Relaxed structures from a DFT study of interstitial H in amorphous InGaZnO4 (cooled at 3 K/ps)

They can include metastable forms and reference structures, such as a clean host or a free molecule. Learned potentials proposed many of the starting structures, and made any amorphous part.

A periodic cell (24 Ga, 1 H, 24 In, 96 O and 24 Zn atoms, charge +1), relaxed in r2SCAN:
169
Lattice="12.7998 0 0 0 12.7998 0 0 0 12.7998" pbc="T T T"
O 6.996 11.351 0.055
In 1.584 2.503 0.168
O 4.124 6.433 0.265
O 1.643 11.853 0.344
O 6.412 8.683 0.392
O 9.607 10.368 0.662
O 4.537 3.445 0.821
In 9.808 6.459 0.844
O 11.502 12.256 0.765
O 1.881 4.672 0.883
Ga 3.495 8.075 0.942
O 11.351 7.716 0.988
O 1.681 8.068 1.091
O 12.577 1.962 1.186
O 9.063 4.538 1.246
O 11.784 4.85 1.231
O 4.585 10.773 1.239
Ga 3.705 5.005 1.347
In 3.318 12.48 1.345
O 5.254 0.553 1.442
O 12.621 9.812 1.522
Ga 0.253 11.564 1.493
Zn 9.55 12.234 1.657
O 2.498 1.574 1.788
O 6.449 6.092 1.792
Ga 6.279 11.759 1.755
In 10.77 3.122 1.929
Ga 5.308 2.282 2.057
Ga 0.544 5.112 2.193
O 7.061 2.912 2.318
Ga 7.545 4.727 2.272
In 10.557 9.216 2.321
O 10.079 1.182 2.411
O 8.822 7.88 2.404
Zn 6.784 8.362 2.358
O 4.343 8.192 2.588
O 7.734 12.676 2.558
Ga 0.775 8.592 2.683
In 0.862 1.521 3.141
O 3.523 5.185 3.145
O 0.544 6.667 3.141
O 6.449 10.38 3.077
O 0.372 12.179 3.243
O 10.067 11.067 3.27
O 0.673 3.721 3.426
In 4.224 10.101 3.447
O 3.28 11.986 3.5
In 8.459 1.731 3.636
O 4.671 2.587 3.744
O 2.001 9.503 3.827
O 11.997 8.802 3.854
O 10.129 3.281 4.031
Zn 2.695 3.678 4.147
O 7.827 5.027 4.067
In 4.666 6.652 4.086
In 8.107 11.288 4.114
Zn 8.451 7.024 4.214
O 6.494 7.723 4.328
In 11.167 12.537 4.326
Zn 4.001 0.805 4.353
Zn 6.183 3.776 4.437
O 10.371 6.322 4.365
Ga 11.992 7.058 4.433
O 2.305 1.772 4.739
O 12.292 1.398 4.768
Zn 12.003 3.238 4.853
In 1.456 11.357 5.005
O 9.131 0.158 5.062
O 7.25 2.39 5.204
In 9.529 4.718 5.45
O 5.367 5.174 5.465
Zn 1.853 8.362 5.468
O 8.249 9.782 5.461
O 5.466 0.034 5.575
O 4.693 10.068 5.555
O 3.414 7.294 5.718
O 0.381 7.115 5.857
O 2.191 4.243 6.027
In 6.388 8.949 6.031
O 12.171 11.563 5.951
O 11.992 4.574 6.181
Ga 6.005 1.627 6.348
O 8.48 6.46 6.328
Ga 0.849 5.43 6.404
O 2.769 12.397 6.42
Zn 4.075 4.324 6.609
O 1.414 9.884 6.587
Ga 4.446 11.614 6.558
Zn 6.678 5.865 6.721
In 2.395 1.72 6.818
O 4.423 2.447 6.814
Zn 8.693 0.533 6.872
Zn 12.246 9.738 6.978
Ga 9.013 10.007 7.135
O 10.469 8.974 7.335
O 9.561 4.019 7.496
Ga 3.878 7.304 7.476
O 5.714 7.515 7.457
Zn 9.745 7.18 7.611
Zn 11.881 12.639 7.563
O 7.218 1.456 7.694
O 8.591 11.624 7.829
O 7.44 9.35 7.937
O 0.782 0.753 8.137
O 10.231 0.937 8.107
Zn 11.641 4.755 8.14
O 3.872 5.539 8.128
O 0.748 5.655 8.278
O 4.941 11.135 8.284
O 6.474 4.818 8.361
Zn 1.894 9.862 8.53
H 1.296 12.789 8.491
Ga 10.021 2.643 8.682
O 2.304 2.854 8.744
Zn 8.3 4.835 8.802
O 3.127 8.313 8.806
O 0.115 9.053 8.835
O 10.982 6.382 8.894
O 11.375 11.346 8.913
Zn 2.234 4.817 9.021
Zn 6.812 10.997 8.963
O 4.61 0.859 9.34
O 11.672 3.17 9.259
O 8.492 6.774 9.314
In 6.768 7.96 9.333
Zn 12.792 7.185 9.379
In 6.694 1.848 9.594
Ga 5.088 5.135 9.561
In 9.559 12.219 9.648
O 2.227 11.479 9.677
Ga 4.018 11.942 9.707
In 0.58 2.177 9.91
O 8.601 3.045 9.873
Ga 11.517 9.755 9.883
Ga 3.618 2.244 9.957
O 7.405 12.541 10.06
O 5.087 3.357 10.169
O 5.468 6.763 10.485
Ga 9.935 6.851 10.548
O 3.197 5.314 10.623
In 3.321 7.46 10.718
O 6.582 9.62 10.652
O 9.699 10.269 10.702
O 11.312 8.077 10.837
O 1.17 7.182 11.155
Zn 1.066 11.875 11.249
O 0.006 0.764 11.283
O 2.536 1.735 11.294
O 0.617 3.762 11.434
O 4.839 11.717 11.367
O 12.4 10.423 11.505
O 10.091 0.027 11.58
O 10.19 5.322 11.593
O 6.663 1.689 11.744
Ga 6.479 12.66 11.675
Zn 1.63 5.4 11.836
In 8.766 3.702 11.924
O 6.967 4.691 11.901
O 8.603 7.388 12.04
Zn 5.637 3.31 12.1
Zn 11.717 4.269 12.066
O 3.781 8.951 12.095
In 8.201 9.486 12.126
Ga 10.735 11.139 12.163
Ga 5.293 10.055 12.285
Ga 11.451 1.057 12.515
O 10.487 2.681 12.531
In 6.381 6.619 12.544
In 0.008 8.456 12.487

A periodic cell (24 Ga, 1 H, 24 In, 96 O and 24 Zn atoms, charge +1), relaxed in HSE06:
169
Lattice="12.7998 0 0 0 12.7998 0 0 0 12.7998" pbc="T T T"
O 6.986 11.356 0.059
In 1.559 2.496 0.172
O 4.131 6.422 0.283
O 6.42 8.687 0.379
O 1.643 11.851 0.369
O 9.6 10.378 0.662
O 4.544 3.446 0.824
In 9.78 6.493 0.831
O 11.502 12.266 0.774
O 1.883 4.661 0.886
Ga 3.494 8.06 0.948
O 11.335 7.725 0.965
O 1.681 8.086 1.088
O 12.558 1.973 1.188
O 9.066 4.566 1.234
O 11.79 4.841 1.242
O 4.58 10.778 1.239
Ga 3.701 4.993 1.352
In 3.307 12.473 1.377
O 5.232 0.551 1.481
O 12.615 9.811 1.52
Ga 0.244 11.561 1.503
Zn 9.538 12.258 1.654
O 2.463 1.557 1.788
O 6.51 6.138 1.769
Ga 6.268 11.759 1.757
In 10.741 3.145 1.908
Ga 5.283 2.285 2.072
Ga 0.547 5.097 2.195
O 9.955 1.264 2.281
Ga 7.555 4.744 2.266
In 10.563 9.225 2.305
O 7.015 2.952 2.366
O 8.844 7.89 2.411
Zn 6.793 8.339 2.352
O 4.33 8.19 2.597
O 7.713 12.668 2.581
Ga 0.773 8.594 2.678
In 0.843 1.511 3.14
O 3.545 5.187 3.145
O 0.532 6.665 3.116
O 6.446 10.373 3.068
O 10.072 11.079 3.262
O 0.379 12.156 3.259
O 0.688 3.713 3.426
In 4.24 10.093 3.445
O 3.282 11.962 3.51
In 8.455 1.73 3.634
O 4.626 2.577 3.75
O 11.987 8.791 3.833
O 1.995 9.495 3.829
O 10.116 3.29 4.018
O 7.838 5.034 4.059
In 4.654 6.656 4.102
In 8.108 11.285 4.099
Zn 2.692 3.661 4.151
Zn 8.459 7.014 4.215
O 6.486 7.715 4.34
Zn 3.973 0.796 4.371
Zn 6.182 3.762 4.414
O 10.379 6.319 4.403
Ga 11.996 7.053 4.417
In 11.179 12.473 4.374
O 12.218 1.393 4.679
O 2.258 1.745 4.771
Zn 11.99 3.24 4.827
In 1.475 11.338 5.006
O 9.142 0.151 5.053
O 7.238 2.372 5.193
In 9.522 4.711 5.443
O 5.371 5.163 5.449
Zn 1.852 8.352 5.466
O 8.224 9.81 5.462
O 4.71 10.071 5.547
O 5.45 0.038 5.583
O 3.432 7.313 5.729
O 0.392 7.092 5.829
O 2.211 4.26 6.018
In 6.386 8.947 6.027
O 12.195 11.576 5.984
O 12.017 4.543 6.185
Ga 6.004 1.62 6.35
O 8.484 6.434 6.337
Ga 0.854 5.417 6.397
O 2.773 12.38 6.42
Zn 4.085 4.318 6.607
O 1.412 9.877 6.584
Ga 4.452 11.606 6.555
Zn 6.667 5.87 6.709
In 2.413 1.694 6.837
O 4.419 2.434 6.813
Zn 8.695 0.523 6.876
Zn 12.243 9.745 6.997
Ga 9.001 10.006 7.129
O 10.457 8.977 7.295
O 9.573 4.004 7.484
Ga 3.891 7.305 7.484
O 5.721 7.525 7.46
Zn 9.757 7.182 7.601
Zn 11.894 12.649 7.608
O 7.211 1.456 7.697
O 8.601 11.616 7.838
O 7.436 9.344 7.926
O 10.223 0.933 8.124
Zn 11.655 4.748 8.135
O 3.887 5.541 8.124
O 0.805 0.749 8.165
O 0.758 5.66 8.268
O 4.941 11.147 8.282
O 6.481 4.836 8.36
Zn 1.896 9.86 8.531
H 1.31 12.789 8.53
Ga 10.026 2.642 8.686
O 2.308 2.849 8.749
Zn 8.309 4.838 8.771
O 3.135 8.31 8.81
O 0.113 9.061 8.841
O 10.987 6.376 8.889
O 11.368 11.336 8.925
Zn 2.249 4.817 9.001
Zn 6.812 10.984 8.967
O 11.686 3.154 9.24
O 8.504 6.782 9.312
In 6.784 7.955 9.329
O 4.606 0.861 9.365
Zn 12.794 7.186 9.378
In 6.697 1.838 9.596
Ga 5.098 5.142 9.558
O 2.228 11.484 9.684
Ga 4.017 11.941 9.705
In 9.56 12.207 9.655
In 0.587 2.192 9.927
O 8.602 3.053 9.869
Ga 11.529 9.762 9.907
Ga 3.622 2.253 9.968
O 7.415 12.534 10.058
O 5.09 3.366 10.166
O 5.48 6.766 10.481
Ga 9.944 6.86 10.537
O 3.201 5.34 10.608
O 6.608 9.607 10.642
In 3.322 7.467 10.713
O 9.708 10.273 10.719
O 11.32 8.081 10.829
O 1.176 7.189 11.167
O 0.018 0.787 11.303
O 2.532 1.772 11.302
O 4.85 11.686 11.349
Zn 1.069 11.884 11.272
O 0.618 3.774 11.437
O 12.401 10.421 11.524
O 10.112 0.025 11.572
O 10.199 5.346 11.592
O 6.629 1.663 11.723
Ga 6.472 12.64 11.658
Zn 1.652 5.398 11.835
In 8.789 3.744 11.899
O 6.978 4.69 11.924
O 8.604 7.403 12.032
Zn 5.651 3.305 12.101
Zn 11.72 4.28 12.086
O 3.797 8.927 12.101
In 8.203 9.493 12.123
Ga 10.737 11.146 12.175
Ga 5.294 10.048 12.297
Ga 11.443 1.07 12.521
O 10.488 2.702 12.494
In 6.379 6.624 12.532
In 0.009 8.449 12.489

A periodic cell (24 Ga, 1 H, 24 In, 96 O and 24 Zn atoms, charge -1), relaxed in r2SCAN:
169
Lattice="12.7998 0 0 0 12.7998 0 0 0 12.7998" pbc="T T T"
In 1.514 2.392 0.019
O 7.086 11.394 0.123
O 4.128 6.459 0.257
O 6.45 8.697 0.389
O 1.66 11.765 0.381
In 10.082 6.225 0.737
O 9.644 10.401 0.653
O 1.825 4.69 0.822
O 11.535 12.276 0.79
O 4.543 3.517 0.853
Ga 3.51 8.096 0.942
O 11.32 7.76 0.959
O 1.695 8.132 1.083
O 12.515 2.033 1.207
O 9.008 4.505 1.209
O 4.603 10.813 1.217
Ga 3.624 5.032 1.311
In 3.336 12.549 1.264
O 11.717 4.889 1.388
O 5.257 0.599 1.513
O 12.601 9.813 1.545
Ga 0.27 11.559 1.545
Zn 9.511 12.251 1.643
O 2.431 1.568 1.744
O 6.518 6.204 1.809
Ga 6.253 11.767 1.787
O 9.709 1.336 1.939
In 10.777 3.123 2.011
Ga 5.209 2.342 2.102
Ga 0.554 5.091 2.212
Ga 7.566 4.806 2.316
In 10.537 9.2 2.344
O 6.918 3.038 2.44
Zn 6.8 8.347 2.398
O 8.783 8.049 2.604
O 4.336 8.213 2.589
Ga 0.783 8.607 2.698
O 7.674 12.649 2.651
In 0.814 1.595 3.082
O 3.533 5.223 3.115
O 0.567 6.697 3.111
O 6.408 10.367 3.103
O 10.069 11.092 3.255
O 0.376 12.165 3.293
O 0.865 3.744 3.403
In 4.219 10.106 3.46
O 3.263 11.964 3.486
In 8.401 1.719 3.569
O 4.535 2.593 3.792
O 9.845 3.236 3.925
O 12 8.796 3.876
O 2 9.48 3.874
Zn 2.72 3.633 4.113
O 7.812 5.121 4.106
In 4.635 6.657 4.104
In 8.104 11.251 4.128
O 11.889 1.548 4.265
Zn 8.476 7.074 4.297
Zn 3.929 0.78 4.36
Zn 6.198 3.773 4.42
O 10.412 6.304 4.378
Ga 12.029 7.037 4.423
O 6.424 7.726 4.407
In 11.205 12.425 4.403
O 2.175 1.629 4.735
O 9.157 0.14 5.047
In 1.515 11.37 5.03
O 7.174 2.325 5.18
In 9.606 4.66 5.384
O 5.348 5.144 5.464
Zn 1.816 8.341 5.527
O 8.206 9.764 5.482
O 5.401 0.008 5.591
O 4.631 10.068 5.591
Zn 12.288 2.659 5.688
O 3.377 7.254 5.754
O 0.397 7.005 5.865
O 2.193 4.139 6.05
O 12.288 11.676 6.02
In 6.327 8.963 6.078
O 11.966 4.453 6.198
O 8.51 6.431 6.336
Ga 5.965 1.595 6.353
Ga 0.843 5.32 6.413
O 2.732 12.381 6.541
Zn 4.085 4.283 6.616
O 1.399 9.873 6.63
Ga 4.414 11.608 6.615
Zn 6.687 5.867 6.675
In 2.337 1.733 6.82
O 4.384 2.404 6.843
Zn 8.702 0.52 6.85
Zn 12.225 9.865 7.094
Ga 9.011 9.973 7.136
O 0.251 1.739 7.239
O 10.474 8.942 7.252
O 9.546 4.008 7.494
Ga 3.848 7.224 7.509
O 5.683 7.487 7.481
Zn 9.771 7.161 7.593
O 7.208 1.423 7.684
Zn 12.159 12.753 7.695
O 8.571 11.6 7.807
O 7.447 9.311 7.951
O 10.211 0.944 8.147
Zn 11.581 4.724 8.129
O 3.811 5.456 8.151
O 6.44 4.838 8.341
O 0.739 5.519 8.305
O 4.988 11.077 8.305
Zn 1.915 9.832 8.576
Ga 9.89 2.63 8.702
O 11.351 11.207 8.73
Zn 8.259 4.847 8.795
O 3.113 8.24 8.84
O 2.288 2.644 8.927
O 11.002 6.377 8.896
O 0.138 9.004 8.872
Zn 6.855 10.974 9
H 0.42 0.16 9.118
Zn 2.199 4.637 9.108
O 8.501 6.768 9.31
In 6.756 7.926 9.34
O 4.64 0.782 9.359
Zn 0.03 7.132 9.366
O 11.483 3.228 9.452
In 6.66 1.812 9.588
In 0.359 1.954 9.594
Ga 5.057 5.085 9.573
In 9.609 12.178 9.587
Ga 4.078 11.861 9.752
O 8.499 3.067 9.873
Ga 11.538 9.73 9.899
O 2.352 11.278 9.858
Ga 3.617 2.093 10.11
O 5.077 3.295 10.143
O 7.474 12.536 10.083
O 5.476 6.726 10.494
O 3.208 5.27 10.649
Ga 9.927 6.849 10.553
O 6.651 9.599 10.659
O 9.739 10.278 10.707
In 3.335 7.408 10.766
O 11.314 8.066 10.855
O 0.701 3.687 11.231
O 1.164 7.16 11.161
Zn 1.134 11.907 11.277
O 10.329 0.031 11.437
Zn 11.632 4 11.391
O 4.956 11.692 11.387
O 0.269 0.959 11.517
O 10.201 5.269 11.526
O 12.435 10.441 11.484
O 3.108 1.623 11.748
Ga 6.567 12.663 11.712
O 6.728 1.701 11.77
Zn 1.555 5.354 11.801
O 6.916 4.65 11.912
In 8.683 3.598 11.983
Zn 5.552 3.256 12.093
O 8.657 7.349 12.068
O 3.814 8.953 12.089
In 8.256 9.452 12.153
Ga 10.792 11.162 12.17
Ga 5.332 10.042 12.306
O 10.515 2.696 12.369
In 0.031 8.474 12.492
Ga 11.482 1.1 12.577
In 6.434 6.602 12.554

A periodic cell (24 Ga, 1 H, 24 In, 96 O and 24 Zn atoms, charge -1), relaxed in HSE06:
169
Lattice="12.7998 0 0 0 12.7998 0 0 0 12.7998" pbc="T T T"
In 1.504 2.374 0.009
O 7.067 11.392 0.125
O 4.146 6.455 0.283
O 6.467 8.696 0.384
O 1.655 11.771 0.405
O 9.639 10.393 0.642
In 10.156 6.163 0.671
O 1.841 4.688 0.826
O 11.529 12.274 0.787
O 4.57 3.523 0.865
O 11.291 7.754 0.956
Ga 3.512 8.088 0.951
O 1.697 8.152 1.085
O 12.504 2.029 1.199
O 9.035 4.505 1.198
O 4.596 10.818 1.214
Ga 3.635 5.024 1.32
In 3.323 12.532 1.314
O 11.734 4.853 1.384
O 12.59 9.806 1.541
O 5.239 0.595 1.556
Ga 0.256 11.552 1.552
Zn 9.518 12.262 1.638
O 2.407 1.551 1.728
O 6.601 6.233 1.79
Ga 6.246 11.774 1.79
O 9.695 1.351 1.942
In 10.779 3.107 2.029
Ga 5.225 2.346 2.111
Ga 0.569 5.076 2.204
Ga 7.6 4.81 2.312
In 10.535 9.204 2.344
Zn 6.789 8.357 2.414
O 6.928 3.051 2.452
O 4.32 8.222 2.605
O 7.689 12.633 2.644
Ga 0.78 8.606 2.698
O 8.744 8.227 2.756
In 0.815 1.592 3.073
O 3.545 5.237 3.118
O 0.557 6.688 3.084
O 6.379 10.391 3.114
O 10.099 11.111 3.243
O 0.375 12.164 3.295
O 0.872 3.732 3.391
In 4.218 10.109 3.471
O 3.257 11.952 3.491
In 8.398 1.705 3.578
O 4.532 2.595 3.787
O 9.832 3.23 3.928
O 11.994 8.776 3.855
O 1.981 9.484 3.883
Zn 2.723 3.635 4.111
O 7.823 5.131 4.1
In 4.6 6.671 4.138
In 8.134 11.212 4.082
O 11.891 1.554 4.245
Zn 8.478 7.091 4.321
Zn 3.919 0.782 4.36
Zn 6.21 3.781 4.414
O 10.416 6.287 4.366
Ga 12.028 7.021 4.398
O 6.38 7.724 4.443
In 11.201 12.444 4.404
O 2.165 1.636 4.73
O 9.151 0.123 5.041
In 1.493 11.361 5.034
O 7.159 2.311 5.171
In 9.604 4.662 5.371
O 5.342 5.144 5.458
Zn 1.794 8.349 5.538
O 8.15 9.813 5.507
O 5.37 0.021 5.6
O 4.614 10.076 5.595
Zn 12.318 2.66 5.672
O 0.394 6.991 5.836
O 3.362 7.269 5.78
O 2.197 4.155 6.042
O 12.276 11.691 6.008
In 6.299 8.982 6.086
O 11.979 4.448 6.194
O 8.522 6.417 6.336
Ga 5.954 1.596 6.353
Ga 0.843 5.323 6.412
O 2.714 12.38 6.523
Zn 4.085 4.282 6.619
O 1.375 9.882 6.637
Ga 4.396 11.616 6.612
Zn 6.676 5.894 6.659
In 2.337 1.725 6.808
O 4.37 2.4 6.84
Zn 8.687 0.497 6.853
Zn 12.202 9.887 7.115
Ga 8.982 9.975 7.139
O 0.268 1.736 7.223
O 10.45 8.957 7.232
O 9.559 3.997 7.481
Ga 3.848 7.227 7.527
O 5.674 7.504 7.49
Zn 9.777 7.173 7.591
O 7.194 1.424 7.683
Zn 12.142 12.771 7.684
O 8.577 11.593 7.834
O 7.428 9.308 7.951
O 10.199 0.937 8.149
Zn 11.586 4.723 8.119
O 3.821 5.459 8.154
O 6.449 4.872 8.334
O 0.744 5.527 8.299
O 4.978 11.097 8.299
Zn 1.905 9.827 8.586
Ga 9.893 2.625 8.694
O 11.367 11.207 8.742
Zn 8.268 4.845 8.766
O 2.288 2.649 8.921
O 11.001 6.373 8.89
O 3.111 8.235 8.858
O 0.128 9.001 8.88
Zn 6.847 10.966 9.012
H 0.426 0.177 9.122
Zn 2.208 4.645 9.097
O 8.507 6.774 9.303
In 6.764 7.919 9.34
O 4.641 0.787 9.379
O 11.498 3.208 9.427
Zn 0.027 7.13 9.381
In 6.666 1.797 9.59
In 0.378 1.952 9.592
Ga 5.072 5.096 9.567
In 9.622 12.166 9.59
Ga 4.074 11.865 9.751
O 8.502 3.063 9.863
Ga 11.546 9.729 9.916
O 2.349 11.288 9.859
Ga 3.626 2.115 10.097
O 5.091 3.307 10.129
O 7.486 12.531 10.084
O 5.49 6.725 10.5
Ga 9.928 6.85 10.539
O 3.211 5.293 10.641
O 6.68 9.581 10.658
O 9.754 10.268 10.707
In 3.339 7.412 10.774
O 11.321 8.053 10.857
O 0.704 3.683 11.234
O 1.167 7.16 11.184
Zn 1.139 11.895 11.298
O 10.339 0.013 11.432
Zn 11.627 3.953 11.36
O 4.971 11.663 11.364
O 0.269 0.958 11.514
O 10.214 5.255 11.494
O 12.435 10.424 11.503
O 3.109 1.679 11.735
Ga 6.565 12.645 11.699
O 6.708 1.681 11.754
Zn 1.574 5.342 11.804
O 6.931 4.641 11.931
In 8.689 3.601 11.968
Zn 5.553 3.25 12.086
O 8.675 7.339 12.062
O 3.834 8.933 12.099
In 8.266 9.434 12.149
Ga 10.792 11.152 12.173
O 10.498 2.676 12.34
Ga 5.341 10.039 12.323
In 0.026 8.462 12.505
Ga 11.481 1.093 12.569
In 6.456 6.602 12.554

A periodic cell (24 Ga, 24 In, 96 O and 24 Zn atoms), relaxed in r2SCAN:
168
Lattice="12.7998 0 0 0 12.7998 0 0 0 12.7998" pbc="T T T"
In 1.599 2.506 0.139
O 7.013 11.381 0.058
O 4.132 6.48 0.238
O 1.629 11.861 0.325
O 6.421 8.714 0.363
O 9.631 10.405 0.592
O 11.532 12.293 0.687
O 4.544 3.523 0.842
O 1.873 4.722 0.797
In 9.829 6.444 0.837
Ga 3.49 8.114 0.911
O 11.353 7.731 0.962
O 1.674 8.135 1.041
O 12.572 1.995 1.134
O 9.026 4.551 1.223
O 11.774 4.83 1.239
O 4.562 10.833 1.205
Ga 3.672 5.063 1.318
In 3.304 12.576 1.255
O 5.227 0.603 1.517
O 12.597 9.851 1.51
Ga 0.247 11.606 1.487
Zn 9.519 12.222 1.596
Ga 6.239 11.789 1.743
O 2.467 1.606 1.842
O 6.5 6.174 1.77
In 10.77 3.097 1.998
Ga 5.203 2.344 2.101
Ga 0.567 5.109 2.159
Ga 7.543 4.768 2.293
Zn 6.778 8.327 2.338
In 10.555 9.22 2.293
O 10.051 1.123 2.353
O 6.949 2.983 2.384
O 8.838 7.889 2.421
O 7.705 12.678 2.533
O 4.328 8.23 2.557
Ga 0.765 8.617 2.647
In 0.797 1.632 3.144
O 3.531 5.242 3.115
O 0.55 6.697 3.068
O 6.411 10.39 3.053
O 10.033 11.052 3.223
O 0.324 12.242 3.226
O 0.876 3.764 3.343
In 4.191 10.132 3.416
O 3.209 11.986 3.487
In 8.394 1.716 3.584
O 4.537 2.628 3.793
O 11.986 8.792 3.84
O 1.975 9.501 3.813
O 9.835 3.259 3.887
Zn 2.701 3.666 4.137
O 7.781 5.095 4.087
In 4.643 6.681 4.077
In 8.08 11.275 4.072
Zn 8.462 7.03 4.236
In 11.116 12.552 4.25
Zn 3.885 0.816 4.338
O 10.403 6.274 4.345
O 6.463 7.74 4.32
Zn 6.178 3.791 4.433
Ga 12.011 7.032 4.37
O 12.013 1.568 4.525
O 2.162 1.677 4.827
O 9.084 0.136 5.03
In 1.446 11.392 4.965
O 7.157 2.339 5.176
In 9.594 4.647 5.38
Zn 1.797 8.344 5.45
O 8.222 9.772 5.423
O 5.332 5.18 5.458
O 4.651 10.072 5.536
O 5.352 0.043 5.563
O 3.373 7.294 5.703
O 0.36 7.019 5.828
O 12.176 11.646 5.896
Zn 12.381 2.59 5.992
In 6.349 8.964 6.013
O 2.153 4.174 6.066
Ga 5.934 1.613 6.342
O 11.976 4.398 6.293
O 8.492 6.484 6.294
Ga 0.807 5.356 6.425
O 1.36 9.882 6.539
O 2.697 12.339 6.538
Zn 4.052 4.315 6.592
Ga 4.397 11.598 6.565
Zn 6.685 5.877 6.669
Zn 8.646 0.554 6.826
In 2.399 1.651 6.917
O 4.374 2.444 6.862
Zn 12.211 9.823 6.951
Ga 8.985 10.02 7.088
O 10.457 9.021 7.318
O 5.683 7.517 7.431
O 9.477 4.055 7.463
Ga 3.847 7.284 7.457
Zn 11.981 12.721 7.536
O 0.312 1.525 7.573
Zn 9.725 7.216 7.577
O 7.161 1.44 7.68
O 8.584 11.636 7.788
O 7.424 9.355 7.901
O 10.168 1.006 8.075
O 3.817 5.521 8.114
Zn 11.543 4.804 8.193
O 6.417 4.849 8.328
O 0.719 5.586 8.313
O 4.961 11.119 8.27
Zn 1.875 9.895 8.487
Ga 9.862 2.684 8.671
Zn 8.232 4.887 8.795
O 3.092 8.31 8.773
O 0.1 9.066 8.793
O 11.443 11.415 8.841
O 10.974 6.471 8.876
O 2.284 2.731 8.963
Zn 2.227 4.733 9.035
Zn 6.83 11.008 8.952
O 4.568 0.84 9.344
O 8.484 6.797 9.308
In 6.745 7.964 9.297
O 11.397 3.318 9.446
Zn 0.01 7.203 9.353
In 6.623 1.859 9.577
Ga 5.042 5.123 9.556
In 9.581 12.256 9.569
In 0.33 2.25 9.688
O 2.274 11.383 9.735
Ga 4.029 11.905 9.698
Ga 11.528 9.794 9.837
O 8.473 3.099 9.864
O 7.43 12.558 10.039
Ga 3.596 2.148 10.162
O 5.051 3.346 10.171
O 5.454 6.774 10.456
Ga 9.936 6.886 10.549
O 3.197 5.331 10.609
O 6.618 9.629 10.616
O 9.728 10.32 10.629
In 3.313 7.479 10.694
O 11.307 8.126 10.829
O 1.158 7.202 11.119
O 0.152 0.889 11.229
Zn 1.103 11.897 11.22
O 4.884 11.704 11.341
O 0.636 3.723 11.355
O 12.421 10.459 11.45
O 10.204 0.082 11.459
O 10.212 5.351 11.59
O 6.648 1.688 11.737
Ga 6.502 12.665 11.651
O 3.013 1.62 11.759
Zn 1.59 5.405 11.769
In 8.762 3.74 11.917
O 6.941 4.702 11.886
O 8.621 7.414 12.031
Zn 5.614 3.298 12.11
Zn 11.725 4.232 12.064
O 3.787 8.979 12.06
In 8.215 9.509 12.086
Ga 10.765 11.188 12.1
Ga 5.299 10.072 12.282
Ga 11.507 1.109 12.465
O 10.47 2.693 12.528
In 6.379 6.635 12.517
In 0 8.492 12.453
